Relaxed crystal structures

Zn2AlCr3Se8 (R-3m), relaxed in r2SCAN:
{"group": "R-3m", "cell": {"a": 7.461, "c": 18.256}, "sites": [["Zn", "6c", 0, 0, 0.3758], ["Al", "3a", 0, 0, 0], ["Cr", "9d", 0.5, 0, 0.5], ["Se", "6c", 0, 0, 0.2409], ["Se", "18h", 0.1542, 0.8458, 0.0866]]}

Zn2AlCr3O8 (R-3m), relaxed in r2SCAN:
{"group": "R-3m", "cell": {"a": 5.84, "c": 14.305}, "sites": [["Zn", "6c", 0, 0, 0.3756], ["Al", "3a", 0, 0, 0], ["Cr", "9d", 0.5, 0, 0.5], ["O", "6c", 0, 0, 0.239], ["O", "18h", 0.1482, 0.8518, 0.0837]]}

BaCrO3 (R-3m), relaxed in r2SCAN:
{"group": "R-3m", "cell": {"a": 5.684, "c": 20.833}, "sites": [["Ba", "3a", 0, 0, 0], ["Ba", "6c", 0, 0, 0.2171], ["Cr", "3b", 0, 0, 0.5], ["Cr", "6c", 0, 0, 0.381], ["O", "9e", 0.5, 0, 0], ["O", "18h", 0.1847, 0.8153, 0.1094]]}

Cr2CCl2 (R-3m), relaxed in r2SCAN:
{"group": "R-3m", "cell": {"a": 3.202, "c": 25.948}, "sites": [["C", "3a", 0, 0, 0], ["Cr", "6c", 0, 0, 0.3722], ["Cl", "6c", 0, 0, 0.233]]}

KCr2O2N (R-3m), relaxed in r2SCAN:
{"group": "R-3m", "cell": {"a": 3.014, "c": 25.167}, "sites": [["K", "3b", 0, 0, 0.5], ["Cr", "6c", 0, 0, 0.3782], ["N", "3a", 0, 0, 0], ["O", "6c", 0, 0, 0.2464]]}

NaCr4O2N3 (R-3m), relaxed in r2SCAN:
{"group": "R-3m", "cell": {"a": 2.934, "c": 37.75}, "sites": [["Na", "3b", 0, 0, 0.5], ["Cr", "6c", 0, 0, 0.3014], ["Cr", "6c", 0, 0, 0.0958], ["N", "3a", 0, 0, 0], ["N", "6c", 0, 0, 0.3973], ["O", "6c", 0, 0, 0.209]]}

LiCr4O2N3 (R-3m), relaxed in r2SCAN:
{"group": "R-3m", "cell": {"a": 2.909, "c": 36.201}, "sites": [["Li", "3b", 0, 0, 0.5], ["Cr", "6c", 0, 0, 0.2998], ["Cr", "6c", 0, 0, 0.1004], ["N", "3a", 0, 0, 0], ["N", "6c", 0, 0, 0.4004], ["O", "6c", 0, 0, 0.2027]]}

CrN (R-3m), relaxed in r2SCAN:
{"group": "R-3m", "cell": {"a": 2.912, "c": 43.737}, "sites": [["Cr", "6c", 0, 0, 0.3057], ["Cr", "6c", 0, 0, 0.0829], ["Cr", "6c", 0, 0, 0.1389], ["N", "3a", 0, 0, 0], ["N", "6c", 0, 0, 0.3885], ["N", "6c", 0, 0, 0.2225], ["N", "3b", 0, 0, 0.5]]}
